Relaxed point defects in MgAl2Ga2ZnTe2Se6 (P2)

Each is one defect in a periodic cell, named by the atoms that it adds and removes. Nearby atoms may have rearranged, and its site needn't be the most stable one. Unless it was free, the lattice is the bulk crystal's, which may come from another functional.

Mg in place of one Se atom (Al8Ga8Mg5Se23Te8Zn4, charge +1, atomic moments summing to 0.4 μB), relaxed in r2SCAN+rVV10:
56
Lattice="0.1695 0 11.544 0.0848 10.963 5.772 -11.431 0 5.7425" pbc="T T T"
Se -1.49 1.368 4.24
Se -4.338 3.797 4.206
Te -1.569 6.889 4.488
Al -2.84 2.708 5.677
Ga -6.157 4.732 5.658
Mg 0.08 0.041 5.776
Ga 0.014 5.287 5.78
Te -4.448 6.473 6.959
Se -4.262 1.447 7.236
Se -9.609 1.632 7.186
Se -1.333 3.82 7.188
Se -1.334 9.647 7.184
Mg -6.078 3.306 8.374
Ga -5.686 8.152 8.533
Al -8.492 0.034 8.569
Zn -2.731 5.326 8.554
Al -2.761 10.954 8.584
Al -2.791 0.019 8.685
Zn -8.508 5.151 8.742
Se -4.087 9.422 9.874
Se -7.115 1.446 10.02
Se -1.384 1.488 9.955
Se -10.087 3.812 10.105
Se -4.225 3.994 10.155
Te -7.234 6.915 10.229
Te -1.383 6.888 10.174
Mg -5.583 10.836 11.414
Al -2.724 2.646 11.539
Mg -5.58 0 11.574
Al -8.532 2.731 11.557
Ga -5.657 5.4 11.616
Te -9.809 6.905 12.757
Te -3.977 6.929 12.843
Se -1.209 3.859 12.936
Se -6.981 3.887 12.962
Se -9.818 1.418 13.064
Se -4.091 1.437 13.052
Se -7.052 9.511 13.059
Se -1.352 9.569 13.058
Zn -8.498 5.323 14.345
Ga -11.303 8.323 14.342
Zn -2.673 5.259 14.415
Ga -5.553 8.191 14.481
Ga 0.187 8.26 14.478
Se -6.904 1.365 15.654
Se -9.766 9.607 15.738
Se -9.823 3.852 15.837
Se -4.034 9.55 15.827
Te -7.151 6.809 16.003
Al -8.033 2.88 17.156
Mg -11.152 0.24 17.282
Ga -11.235 5.269 17.252
Te -9.674 6.815 18.656
Se -7.05 9.496 18.736
Al -8.328 10.952 20.16
Se -9.706 9.601 21.572

Mg in place of one Se atom (Al8Ga8Mg5Se23Te8Zn4, charge -1, atomic moments summing to 0.4 μB), relaxed in r2SCAN+rVV10:
56
Lattice="0.1695 0 11.544 0.0848 10.963 5.772 -11.431 0 5.7425" pbc="T T T"
Se -1.435 1.376 4.21
Se -4.253 3.885 4.214
Te -1.487 6.877 4.407
Al -2.791 2.726 5.637
Mg -5.803 0.014 5.692
Ga 0.059 5.294 5.801
Ga -5.577 5.011 6.083
Al -8.394 2.806 6.241
Te -3.988 7.068 6.957
Se -4.181 1.426 7.186
Se -1.36 3.873 7.193
Se -1.365 9.56 7.28
Se -10.014 1.343 7.35
Mg -6.177 3.213 8.009
Zn -8.526 4.741 8.226
Zn -2.762 5.418 8.536
Al -2.783 0.009 8.617
Ga -5.63 8.219 8.576
Al -2.773 10.958 8.628
Se -1.375 1.435 9.929
Te -7.253 6.669 9.934
Se -7.161 1.458 9.95
Se -4.256 3.952 10.023
Se -4.158 9.562 10.007
Se -10.084 3.849 10.109
Te -1.382 6.881 10.218
Mg -11.343 0.02 11.51
Mg -5.619 0.032 11.534
Mg 0.162 0.054 11.501
Al -8.547 2.736 11.524
Al -2.731 2.669 11.452
Ga -5.695 5.349 11.507
Te -4.05 6.906 12.778
Se -6.975 3.855 12.94
Se -1.228 3.864 12.876
Te -9.727 6.831 12.862
Se -9.837 1.43 13.045
Se -4.058 1.429 13.006
Se -1.349 9.536 13.027
Se -7.098 9.493 13.061
Zn -2.658 5.263 14.346
Al -8.404 0.081 14.447
Ga -11.259 8.269 14.407
Al -8.497 10.92 14.379
Zn -8.411 5.223 14.538
Ga -5.597 8.161 14.473
Se -4.067 9.59 15.758
Se -7.115 1.501 15.851
Se -9.729 9.495 15.855
Se -9.755 3.785 16.048
Te -6.968 6.715 16.119
Ga -11.217 5.281 17.242
Te -9.66 6.825 18.613
Se -7.034 9.575 18.803
Ga -11.178 8.257 20.155
Se -9.685 9.571 21.552

Mg in place of one Te atom (Al8Ga8Mg5Se24Te7Zn4, charge +2), loosely relaxed in r2SCAN+rVV10:
56
Lattice="0.1695 0 11.544 0.0848 10.963 5.772 -11.431 0 5.7425" pbc="T T T"
Al -2.842 0.01 2.872
Se -1.455 1.459 4.197
Se -4.387 3.785 4.34
Mg -5.722 0.04 5.785
Mg -0.066 0.105 5.838
Al -8.663 2.613 5.788
Al -2.82 2.644 5.769
Ga -5.625 5.201 5.849
Ga 0.054 5.28 5.753
Te -4.014 6.839 7.038
Se -7.038 3.739 7.19
Se -1.291 3.851 7.19
Se -9.993 1.266 7.252
Se -4.135 1.378 7.319
Se -1.452 9.489 7.268
Ga -5.573 8.19 8.624
Ga 0.036 8.194 8.647
Zn -2.732 5.203 8.699
Zn -8.191 4.874 8.948
Se -7.163 1.411 10.018
Se -1.293 1.396 10.003
Se -4.164 9.571 10.009
Se -10.034 3.783 10.07
Se -4.219 3.831 10.141
Te -7.179 6.864 10.202
Te -1.488 6.923 10.289
Mg -5.533 0.114 11.51
Al -2.609 2.696 11.545
Al -8.531 2.619 11.567
Ga -5.603 5.241 11.589
Ga 0.167 5.582 11.782
Te -9.787 6.872 12.833
Te -4.07 6.852 12.92
Se -7.01 3.81 12.986
Se -1.149 3.946 13.042
Se -1.398 9.473 12.976
Se -9.888 1.415 13.108
Se -4.009 1.472 13.068
Se -7.107 9.496 13.082
Zn -8.538 5.176 14.388
Al -2.629 10.934 14.446
Al -8.43 10.956 14.42
Zn -2.729 5.202 14.491
Ga -5.54 8.318 14.489
Se -7.133 1.393 15.78
Te -1.216 6.872 15.831
Se -9.896 9.574 15.83
Se -3.992 9.539 15.871
Te -7.081 6.735 15.992
Se -9.967 4.048 16.071
Mg 0.253 10.771 17.185
Mg -8.898 8.009 17.702
Se -6.993 9.539 18.782
Ga -11.132 7.928 19.688
Al -8.42 10.934 20.199
Se -9.742 9.309 21.312

Mg in place of one Te atom (Al8Ga8Mg5Se24Te7Zn4, charge +4), loosely relaxed in r2SCAN+rVV10:
56
Lattice="0.1695 0 11.544 0.0848 10.963 5.772 -11.431 0 5.7425" pbc="T T T"
Se -1.461 1.463 4.233
Se -4.383 3.838 4.336
Te -1.446 6.687 4.37
Mg -0.072 0.101 5.844
Al -8.558 2.645 5.765
Al -2.847 2.658 5.772
Ga -5.609 5.254 5.862
Te -4.006 6.866 7.069
Se -7.018 3.789 7.2
Se -1.302 3.798 7.235
Se -1.497 9.506 7.235
Se -4.223 1.44 7.314
Se -9.963 1.495 7.295
Ga -0.032 8.089 8.53
Al -2.853 0.031 8.652
Zn -2.818 5.148 8.685
Al -2.75 10.951 8.701
Ga -5.477 8.095 8.789
Zn -8.185 4.859 8.973
Se -1.41 1.386 10.01
Se -9.992 3.695 10.09
Se -4.314 3.765 10.114
Se -9.846 9.501 10.116
Se -4.044 9.509 10.124
Se -7.248 0.994 10.181
Te -7.218 6.842 10.241
Te -1.466 6.865 10.311
Ga -0.15 4.893 11.161
Mg -5.335 0.036 11.639
Mg 0.111 0.063 11.604
Al -8.513 2.52 11.593
Al -2.766 2.605 11.555
Ga -11.313 5.162 11.555
Ga -5.633 5.199 11.57
Mg -5.603 10.959 11.56
Te -4.053 6.84 12.817
Te -9.773 6.851 12.77
Se -6.975 3.743 12.975
Se -1.192 3.784 12.969
Se -7.143 9.453 12.998
Se -9.891 1.332 13.133
Se -1.419 9.495 13.054
Se -4.061 1.488 13.211
Al -8.511 10.947 14.244
Zn -8.481 5.189 14.285
Zn -2.775 5.181 14.355
Ga -5.556 8.239 14.398
Al -8.465 0.051 14.529
Ga -0.092 8.594 14.774
Se -10.074 9.646 15.62
Se -7.015 1.432 15.802
Se -9.867 3.779 15.772
Se -4.011 9.468 15.807
Te -7.096 6.747 15.964
Mg -7.984 9.198 16.906
Se -6.806 9.638 19.055

Mg in place of one Te atom (Al8Ga8Mg5Se24Te7Zn4, charge -2), relaxed in r2SCAN+rVV10:
56
Lattice="0.1695 0 11.544 0.0848 10.963 5.772 -11.431 0 5.7425" pbc="T T T"
Se -1.439 1.393 4.224
Se -4.287 3.844 4.3
Al -8.511 2.619 5.72
Al -2.798 2.646 5.746
Ga 0.08 5.279 5.673
Ga -5.672 5.149 5.817
Te -4.086 6.834 7.008
Se -1.293 3.867 7.141
Se -7.021 3.743 7.197
Se -9.882 1.39 7.304
Se -4.192 1.467 7.302
Se -1.425 9.534 7.271
Zn -8.74 5.58 8.185
Al -2.816 0.029 8.661
Zn -2.761 5.233 8.654
Ga -5.616 8.131 8.708
Ga -0.009 8.135 8.688
Al -2.769 10.948 8.656
Se -7.148 1.359 10.01
Se -1.408 1.428 10.013
Se -9.949 3.898 10.021
Se -4.123 9.527 10.035
Se -4.27 3.844 10.133
Se -9.879 9.601 10.094
Te -7.192 6.78 10.219
Te -1.456 6.764 10.26
Al -8.528 2.673 11.475
Mg -5.643 0.034 11.592
Mg 0.14 0.066 11.552
Al -2.694 2.726 11.566
Ga -5.609 5.296 11.582
Mg 0.051 10.923 11.617
Mg -5.605 10.96 11.572
Se -6.994 3.793 12.949
Te -9.806 6.821 12.864
Te -4.023 6.85 12.945
Se -9.822 1.349 13.013
Se -1.175 3.88 12.952
Se -4.062 1.408 13.07
Se -7.112 9.486 13.081
Se -1.491 9.56 13.064
Zn -8.58 5.052 14.391
Zn -2.557 5.221 14.445
Al -8.467 10.914 14.446
Ga -5.581 8.239 14.49
Se -6.966 1.379 15.743
Te -1.081 6.931 15.75
Se -9.856 9.468 15.833
Se -9.929 3.718 15.897
Se -4.086 9.568 15.857
Te -7.146 6.694 15.979
Ga -10.837 5.546 17.611
Mg -8.944 7.579 18.078
Se -7.036 9.473 18.864
Ga -10.849 8.259 19.726
Al -8.389 10.961 20.266

Mg in place of one Te atom (Al8Ga8Mg5Se24Te7Zn4, charge +1, atomic moments summing to 0.6 μB), loosely relaxed in r2SCAN+rVV10:
56
Lattice="0.1695 0 11.544 0.0848 10.963 5.772 -11.431 0 5.7425" pbc="T T T"
Se -1.475 1.434 4.205
Se -4.338 3.849 4.308
Al -8.601 2.588 5.721
Ga 0.045 5.296 5.736
Mg -0.072 0.072 5.842
Al -2.834 2.654 5.754
Ga -5.618 5.24 5.81
Te -4.015 6.852 7.04
Se -7.044 3.777 7.147
Se -1.304 3.855 7.17
Se -9.934 1.357 7.293
Se -4.179 1.409 7.305
Se -1.449 9.513 7.273
Ga -5.598 8.182 8.617
Al -2.784 10.961 8.648
Zn -2.726 5.217 8.709
Ga 0.019 8.178 8.655
Zn -8.248 4.882 8.891
Se -7.143 1.393 10.011
Se -1.379 1.424 10.005
Se -9.868 9.512 10.023
Se -4.151 9.523 10.015
Se -10.04 3.77 10.075
Se -4.266 3.845 10.117
Te -7.228 6.859 10.18
Te -1.41 6.84 10.318
Mg -5.59 0.054 11.549
Al -8.522 2.603 11.55
Al -2.677 2.715 11.553
Ga -5.623 5.262 11.564
Mg -5.619 10.958 11.563
Te -9.786 6.839 12.852
Te -4.081 6.871 12.898
Se -7 3.809 12.955
Se -1.163 3.917 12.974
Se -9.857 1.376 13.087
Se -4.058 1.444 13.069
Se -7.134 9.486 13.072
Se -1.392 9.512 13.052
Zn -8.549 5.107 14.394
Zn -2.638 5.244 14.431
Al -8.439 10.946 14.432
Al -2.685 10.955 14.44
Ga -5.584 8.286 14.484
Se -7.007 1.401 15.754
Te -1.141 6.913 15.786
Se -9.896 9.549 15.831
Se -9.966 3.801 15.9
Se -4.045 9.537 15.855
Te -7.138 6.729 15.996
Mg 0.21 10.947 17.284
Ga -11.022 5.462 17.471
Mg -9.072 7.864 17.785
Se -7.055 9.492 18.804
Ga -10.932 8.173 19.814
Al -8.385 10.957 20.255

Mg in place of one Te atom (Al8Ga8Mg5Se24Te7Zn4, charge +3, atomic moments summing to 0.5 μB), loosely relaxed in r2SCAN+rVV10:
56
Lattice="0.1695 0 11.544 0.0848 10.963 5.772 -11.431 0 5.7425" pbc="T T T"
Se -1.483 1.487 4.24
Se -4.394 3.85 4.345
Te -1.372 6.814 4.329
Mg -5.694 0.008 5.799
Al -8.579 2.637 5.784
Al -2.871 2.665 5.792
Ga 0.044 5.191 5.768
Mg -0.135 0.088 5.87
Ga -5.632 5.253 5.87
Te -4.004 6.855 7.061
Se -7.046 3.798 7.219
Se -1.304 3.797 7.238
Se -1.512 9.509 7.243
Se -10 1.443 7.261
Se -4.211 1.418 7.339
Ga -0.046 8.091 8.535
Zn -2.812 5.146 8.69
Al -2.755 10.96 8.707
Ga -5.474 8.111 8.771
Zn -8.225 4.904 8.969
Se -1.41 1.402 10.02
Se -10.007 3.714 10.09
Se -4.312 3.773 10.13
Se -9.84 9.481 10.074
Se -4.052 9.516 10.128
Se -7.282 1.017 10.18
Te -7.201 6.855 10.244
Te -1.481 6.868 10.319
Ga -0.137 4.935 11.224
Mg -5.356 0.061 11.606
Al -8.54 2.536 11.6
Al -2.752 2.62 11.569
Ga -5.631 5.209 11.59
Te -9.801 6.837 12.776
Te -4.061 6.835 12.863
Se -7.001 3.76 12.985
Se -1.202 3.81 13.001
Se -7.148 9.458 13.008
Se -9.875 1.294 13.126
Se -1.406 9.478 13.062
Se -4.063 1.489 13.202
Zn -8.497 5.212 14.312
Al -8.531 10.939 14.254
Ga -5.554 8.275 14.421
Al -2.705 10.95 14.421
Zn -2.727 5.243 14.459
Al -8.464 0.034 14.586
Se -10.101 9.656 15.627
Se -7.01 1.466 15.814
Se -9.879 3.804 15.805
Se -4.005 9.48 15.827
Te -7.104 6.777 15.982
Mg -8.109 9.146 17.031
Mg 0.191 10.933 17.278
Se -6.778 9.677 19.058
Ga -11.057 8.208 19.992

Mg in place of one Te atom (Al8Ga8Mg5Se24Te7Zn4, charge -1, atomic moments summing to 0.5 μB), loosely relaxed in r2SCAN+rVV10:
56
Lattice="0.1695 0 11.544 0.0848 10.963 5.772 -11.431 0 5.7425" pbc="T T T"
Se -1.466 1.398 4.233
Se -4.304 3.864 4.313
Al -8.501 2.576 5.696
Ga 0.057 5.301 5.687
Mg -0.036 0.006 5.845
Al -2.811 2.664 5.76
Ga -5.634 5.19 5.846
Te -4.026 6.844 7.063
Se -7.073 3.793 7.189
Se -1.296 3.885 7.161
Se -9.878 1.381 7.295
Se -4.21 1.462 7.298
Se -1.405 9.503 7.327
Zn -8.841 5.39 8.137
Al -2.824 0.03 8.665
Ga 0.055 8.139 8.729
Ga -5.63 8.151 8.669
Al -2.781 10.93 8.674
Zn -2.68 5.267 8.762
Se -7.129 1.396 9.984
Se -1.422 1.422 10.028
Se -10.005 3.892 9.996
Se -4.12 9.473 10.043
Se -4.254 3.865 10.129
Te -7.288 6.75 10.06
Te -1.253 6.728 10.414
Al -8.528 2.689 11.446
Ga -5.676 5.305 11.511
Mg -5.634 0.047 11.557
Mg 0.118 0.046 11.566
Al -2.72 2.706 11.58
Mg -5.59 10.929 11.564
Se -7.001 3.807 12.919
Te -9.784 6.832 12.853
Te -4.082 6.855 12.886
Se -9.814 1.389 13.005
Se -1.207 3.839 13
Se -4.081 1.391 13.088
Se -7.132 9.477 13.059
Se -1.469 9.573 13.063
Zn -8.558 5.072 14.391
Zn -2.602 5.259 14.429
Al -8.439 10.93 14.441
Al -8.464 0.028 14.475
Ga -5.593 8.254 14.469
Se -6.929 1.377 15.727
Te -1.1 6.95 15.746
Se -4.086 9.55 15.847
Se -9.919 3.695 15.88
Se -9.822 9.503 15.863
Te -7.129 6.705 16.001
Ga -10.743 5.306 17.725
Mg -8.976 7.692 18.021
Se -7.037 9.502 18.833
Ga -10.873 8.297 19.753
Se -9.716 9.626 21.609

Zn in place of one Se atom (Al8Ga8Mg4Se23Te8Zn5, charge +2), loosely relaxed in r2SCAN+rVV10:
56
Lattice="0.1695 0 11.544 0.0848 10.963 5.772 -11.431 0 5.7425" pbc="T T T"
Al -2.84 0.029 2.831
Se -1.406 1.399 4.19
Se -4.33 3.809 4.333
Te -1.508 6.882 4.451
Al -2.759 2.675 5.672
Mg 0.066 0.025 5.769
Ga 0.011 5.302 5.852
Ga -5.694 4.898 6.123
Te -4.099 6.851 6.955
Se -4.175 1.354 7.191
Se -1.321 3.823 7.227
Se -9.902 1.466 7.27
Se -1.405 9.528 7.271
Zn -5.774 3.21 8.034
Ga -5.593 8.269 8.501
Zn -2.682 5.403 8.572
Zn -8.927 5.65 9.04
Se -7.084 1.581 9.797
Se -4.101 9.532 9.943
Se -1.398 1.434 9.95
Se -4.227 3.984 10.023
Se -10.117 3.863 10.072
Te -1.389 6.93 10.244
Te -7.123 7.004 10.214
Al -8.476 2.769 11.438
Mg 0.091 0.028 11.527
Mg -5.605 0.116 11.475
Al -2.742 2.661 11.486
Ga -5.612 5.363 11.543
Mg -5.65 10.806 11.499
Ga 0.119 5.276 11.565
Te -9.754 6.878 12.821
Se -1.251 3.841 12.946
Se -6.946 3.866 12.893
Te -3.997 6.892 12.864
Se -9.762 1.442 12.951
Se -4.089 1.465 13.038
Se -1.369 9.545 13.031
Se -7.072 9.427 13.128
Zn -8.387 5.264 14.385
Ga -11.263 8.298 14.407
Ga 0.18 8.279 14.416
Al -8.412 10.943 14.358
Zn -2.704 5.232 14.453
Al -2.709 10.921 14.458
Ga -5.562 8.093 14.575
Se -6.968 1.389 15.702
Se -9.992 3.875 15.755
Se -4.056 9.541 15.85
Se -9.725 9.576 15.807
Te -7.049 6.598 16.157
Al -8.702 2.333 16.924
Te -9.682 6.903 18.55
Se -7.007 9.544 18.68
Al -8.329 10.951 20.07
Se -9.707 9.615 21.509

Zn in place of one Se atom (Al8Ga8Mg4Se23Te8Zn5, charge +4), loosely relaxed in r2SCAN+rVV10:
56
Lattice="0.1695 0 11.544 0.0848 10.963 5.772 -11.431 0 5.7425" pbc="T T T"
Al -2.94 0.025 2.82
Se -1.525 1.485 4.092
Ga 0.044 5.173 5.589
Mg -5.627 0.09 5.667
Mg -0.006 0.193 5.656
Al -2.865 2.694 5.669
Ga -5.7 5.289 5.723
Te -4.037 6.891 6.913
Se -7.052 3.835 7.143
Se -1.331 3.891 7.086
Se -4.199 1.478 7.249
Se -1.502 9.521 7.209
Se -9.858 1.433 7.302
Al -2.802 0.026 8.544
Ga -5.536 8.348 8.477
Zn -8.612 5.058 8.566
Zn -2.804 5.278 8.575
Al -8.577 0.026 8.724
Ga -0.019 8.405 8.745
Se -1.381 1.463 9.874
Se -7.073 1.398 9.962
Se -4.343 3.871 9.962
Te -7.044 6.733 9.954
Se -4.111 9.525 10.002
Se -9.973 3.705 10.068
Te -1.503 6.877 10.225
Al -2.852 2.652 11.376
Al -8.401 2.632 11.518
Ga 0.043 5.222 11.459
Ga -5.536 5.232 11.57
Zn -8.138 8 11.873
Mg -0.288 0.563 11.968
Se -1.286 3.742 12.842
Te -4.021 6.917 12.832
Se -4.144 1.407 12.97
Se -9.863 1.48 13.036
Se -6.936 3.851 12.974
Te -10.017 6.732 12.986
Se -1.232 9.616 13.023
Se -6.963 9.638 13.127
Al -8.429 0.035 14.255
Zn -2.744 5.146 14.295
Zn -8.365 5.18 14.458
Ga -5.515 8.141 14.562
Te -0.793 6.83 15.346
Se -7.14 1.323 15.744
Se -9.947 3.854 15.83
Se -4.222 3.871 15.782
Se -9.827 9.546 15.847
Se -3.947 9.512 15.773
Te -7.219 6.869 16.071
Al -8.418 2.675 17.256
Mg -5.53 10.901 17.25
Se -7.107 9.438 18.732
Te -10.204 6.761 19.094
Ga -10.695 9.576 20.218

Zn in place of one Se atom (Al8Ga8Mg4Se23Te8Zn5, charge -2), loosely relaxed in r2SCAN+rVV10:
56
Lattice="0.1695 0 11.544 0.0848 10.963 5.772 -11.431 0 5.7425" pbc="T T T"
Al -2.819 0.026 2.868
Se -1.389 1.415 4.211
Se -4.216 3.851 4.233
Te -1.491 6.876 4.438
Mg -5.735 0.044 5.724
Al -2.78 2.695 5.692
Mg 0.075 0.003 5.753
Al -8.444 2.501 5.808
Ga 0.039 5.287 5.857
Ga -5.58 5.014 6.05
Te -3.976 6.992 7.043
Se -10.009 1.24 7.206
Se -4.186 1.47 7.229
Se -1.352 3.858 7.245
Se -1.395 9.505 7.317
Zn -7.148 3.762 7.373
Al -2.809 0.034 8.594
Ga -5.569 8.25 8.62
Zn -2.792 5.335 8.653
Zn -8.27 5.176 8.854
Se -7.159 1.488 9.905
Se -1.381 1.408 9.953
Se -4.083 9.598 10.028
Se -10.061 3.929 10.136
Se -4.263 3.904 10.089
Te -1.321 6.807 10.283
Te -7.135 7.074 10.336
Mg -5.641 0.076 11.477
Al -8.512 2.721 11.473
Al -2.71 2.696 11.484
Ga -5.605 5.359 11.541
Se -1.159 3.818 12.916
Se -6.961 3.857 12.908
Te -9.751 6.849 12.884
Te -3.965 6.887 12.858
Se -9.811 1.391 12.993
Se -4.039 1.412 13.007
Se -1.369 9.547 13.012
Se -7.06 9.559 13.102
Ga 0.209 8.188 14.335
Zn -2.597 5.217 14.386
Al -8.488 10.957 14.403
Zn -8.381 5.21 14.489
Ga -11.271 8.25 14.454
Ga -5.569 8.185 14.479
Se -7.044 1.308 15.622
Se -9.84 3.737 15.848
Se -4.04 9.591 15.78
Se -9.73 9.502 15.854
Te -6.964 6.718 16.068
Mg 0.186 10.889 17.236
Ga -11.112 5.2 17.283
Te -9.589 6.762 18.679
Se -6.97 9.475 18.712
Al -8.336 10.89 20.07
Se -9.725 9.511 21.458

Zn in place of one Se atom (Al8Ga8Mg4Se23Te8Zn5, charge -4), relaxed in r2SCAN+rVV10:
56
Lattice="0.1695 0 11.544 0.0848 10.963 5.772 -11.431 0 5.7425" pbc="T T T"
Se -1.481 1.311 4.323
Se -4.311 3.792 4.372
Te -1.526 6.718 4.446
Al -2.861 2.571 5.824
Ga -0.007 5.162 5.756
Se -7.06 3.839 7.146
Te -4.109 6.813 7.063
Se -1.317 3.732 7.243
Se -4.142 1.229 7.333
Se -10.029 1.686 7.279
Se -1.522 9.556 7.332
Al -8.71 0.042 8.4
Zn -8.581 5.234 8.521
Ga -5.682 8.233 8.567
Ga 0.065 8.222 8.607
Zn -2.773 5.204 8.652
Al -2.857 10.953 8.712
Se -7.142 1.261 9.841
Se -1.309 1.562 10.014
Se -4.282 3.781 10.033
Se -9.998 3.793 10.06
Te -7.216 6.83 10.141
Se -4.24 9.539 10.06
Te -1.425 6.836 10.216
Zn -9.459 9.823 10.563
Mg -5.463 0.012 11.419
Al -8.448 2.567 11.407
Al -2.729 2.693 11.525
Ga -5.559 5.309 11.481
Mg 0.075 0.042 11.576
Mg -5.787 10.942 11.594
Se -7.763 9.594 12.474
Se -6.974 3.835 12.815
Te -9.85 6.774 12.78
Se -1.205 3.835 12.928
Te -3.995 6.797 12.853
Se -9.693 1.329 12.994
Se -4.086 1.467 13.082
Se -1.064 9.501 13.364
Ga -5.477 8.794 14.215
Zn -2.683 5.181 14.396
Zn -8.364 5.259 14.378
Al -2.528 10.926 14.549
Se -6.841 1.614 15.715
Se -9.863 3.802 15.708
Se -9.837 9.567 15.679
Te -6.975 6.914 15.811
Se -3.658 9.551 16.069
Al -8.379 2.658 17.196
Ga -11.162 5.253 17.246
Ga -5.579 5.298 17.229
Mg -11.249 10.876 17.397
Te -9.805 6.872 18.669
Se -6.886 9.579 18.679
Al -8.199 10.912 20.292
Ga -10.805 8.429 20.867

Zn in place of one Se atom (Al8Ga8Mg4Se23Te8Zn5, charge +1, atomic moments summing to 0.5 μB), loosely relaxed in r2SCAN+rVV10:
56
Lattice="0.1695 0 11.544 0.0848 10.963 5.772 -11.431 0 5.7425" pbc="T T T"
Al -2.829 0.014 2.827
Se -1.424 1.401 4.199
Se -4.306 3.839 4.235
Te -1.515 6.897 4.447
Al -2.803 2.689 5.653
Mg 0.065 0.038 5.771
Al -8.452 2.481 5.837
Ga -5.594 5.095 5.931
Ga 0 5.305 5.855
Te -4.024 6.897 7.015
Se -4.252 1.429 7.17
Se -1.36 3.829 7.204
Se -9.964 1.354 7.295
Zn -6.377 3.082 7.313
Se -1.388 9.518 7.267
Ga -5.601 8.286 8.518
Al -2.826 0.04 8.67
Zn -2.748 5.31 8.656
Zn -8.931 5.653 9.07
Se -7.125 1.562 9.821
Se -1.38 1.46 9.942
Se -4.068 9.509 9.953
Se -10.12 3.858 10.095
Se -4.256 3.89 10.061
Te -7.091 6.97 10.229
Te -1.35 6.843 10.252
Mg 0.121 0.031 11.494
Mg -5.627 0.142 11.474
Al -8.483 2.735 11.466
Al -2.72 2.686 11.499
Mg -5.645 10.816 11.462
Ga -5.567 5.308 11.55
Te -3.984 6.907 12.842
Se -6.958 3.861 12.915
Te -9.749 6.827 12.864
Se -4.063 1.445 13.035
Se -9.8 1.451 12.99
Se -1.202 3.838 12.956
Se -1.405 9.588 13.028
Se -7.093 9.476 13.114
Al -8.433 0.002 14.336
Zn -2.648 5.259 14.399
Ga -11.275 8.271 14.418
Ga 0.155 8.299 14.397
Al -8.47 10.936 14.41
Zn -8.395 5.209 14.467
Ga -5.556 8.168 14.505
Se -6.99 1.336 15.712
Se -4.062 9.587 15.824
Se -9.752 9.521 15.851
Se -9.77 3.776 15.971
Te -7.032 6.72 16.099
Ga -11.215 5.221 17.297
Te -9.674 6.911 18.576
Se -7.007 9.559 18.702
Se -9.719 9.571 21.5

Zn in place of one Se atom (Al8Ga8Mg4Se23Te8Zn5, charge +3, atomic moments summing to 0.6 μB), loosely relaxed in r2SCAN+rVV10:
56
Lattice="0.1695 0 11.544 0.0848 10.963 5.772 -11.431 0 5.7425" pbc="T T T"
Al -2.938 0.047 2.844
Se -1.495 1.484 4.104
Ga 0.016 5.278 5.612
Mg -5.659 0.131 5.651
Mg -0.038 0.145 5.701
Al -2.831 2.713 5.673
Ga -5.694 5.275 5.728
Te -4.036 6.89 6.92
Se -7.035 3.751 7.075
Se -1.312 3.907 7.1
Se -4.148 1.455 7.233
Se -1.513 9.538 7.231
Se -9.891 1.483 7.338
Zn -8.606 5.051 8.487
Ga -5.544 8.342 8.483
Al -2.749 0.009 8.561
Zn -2.794 5.275 8.572
Al -8.594 0.06 8.724
Ga -0.024 8.405 8.752
Se -1.372 1.486 9.894
Se -7.116 1.447 9.975
Se -4.335 3.881 9.992
Te -7.073 6.738 9.967
Se -4.131 9.55 10.007
Se -9.992 3.805 10.076
Te -1.51 6.871 10.229
Al -2.812 2.7 11.4
Mg -5.621 0.036 11.502
Al -8.479 2.638 11.54
Ga 0.117 5.26 11.455
Ga -5.561 5.236 11.589
Zn -8.142 8.023 11.878
Mg -0.322 0.604 12.007
Te -4.029 6.932 12.823
Se -1.256 3.821 12.861
Se -9.909 1.427 13.025
Se -4.115 1.462 12.997
Se -6.958 3.832 12.978
Te -9.984 6.756 13.02
Se -1.247 9.551 13.031
Se -6.969 9.669 13.139
Zn -2.647 5.287 14.357
Zn -8.371 5.152 14.476
Ga -5.488 8.191 14.556
Te -0.938 6.994 15.603
Se -7.305 1.124 15.711
Se -9.961 3.807 15.786
Se -4.164 3.918 15.781
Se -9.829 9.563 15.833
Se -3.972 9.576 15.804
Te -7.186 6.869 16.031
Al -8.442 2.604 17.201
Te -9.774 6.809 18.645
Se -7.045 9.468 18.71
Al -8.604 10.742 20.036
Ga -10.687 8.983 20.158

Zn in place of one Se atom (Al8Ga8Mg4Se23Te8Zn5, charge -1, atomic moments summing to 0.5 μB), relaxed in r2SCAN+rVV10:
56
Lattice="0.1695 0 11.544 0.0848 10.963 5.772 -11.431 0 5.7425" pbc="T T T"
Al -2.821 0.008 2.871
Se -1.399 1.393 4.223
Se -4.218 3.866 4.264
Te -1.469 6.874 4.429
Mg -5.722 0.018 5.741
Al -2.772 2.68 5.705
Ga 0.054 5.288 5.847
Al -8.609 2.563 5.866
Ga -5.47 5.128 6.03
Te -3.911 7.037 7.019
Se -4.18 1.453 7.236
Zn -7.107 3.893 7.241
Se -1.324 3.853 7.237
Se -10.04 1.249 7.279
Se -1.375 9.509 7.316
Al -2.798 0.019 8.607
Zn -2.759 5.337 8.637
Ga -5.562 8.241 8.599
Zn -8.554 5.175 8.762
Se -7.141 1.484 9.89
Se -1.366 1.398 9.956
Se -4.099 9.577 10.03
Se -10.094 3.837 10.137
Se -4.228 3.882 10.066
Te -7.133 6.9 10.208
Te -1.35 6.853 10.266
Mg -5.621 0.083 11.48
Al -8.487 2.684 11.487
Al -2.694 2.678 11.488
Ga -5.576 5.298 11.537
Te -3.982 6.878 12.844
Se -6.95 3.833 12.922
Se -1.161 3.821 12.932
Te -9.722 6.83 12.877
Se -9.796 1.392 13.019
Se -4.031 1.415 13.023
Se -1.348 9.535 13.025
Se -7.082 9.511 13.058
Zn -2.605 5.226 14.387
Ga -11.251 8.245 14.442
Al -8.466 10.928 14.402
Zn -8.366 5.201 14.5
Ga -5.569 8.191 14.461
Se -7.084 1.374 15.762
Se -9.902 3.766 15.847
Se -4.042 9.577 15.781
Se -9.714 9.49 15.857
Te -6.943 6.723 16.067
Mg 0.201 10.894 17.241
Ga -11.189 5.231 17.271
Mg -11.253 10.96 17.279
Te -9.614 6.808 18.612
Se -6.963 9.521 18.757
Ga -11.202 8.22 20.108
Al -8.317 10.932 20.14
Se -9.689 9.506 21.5
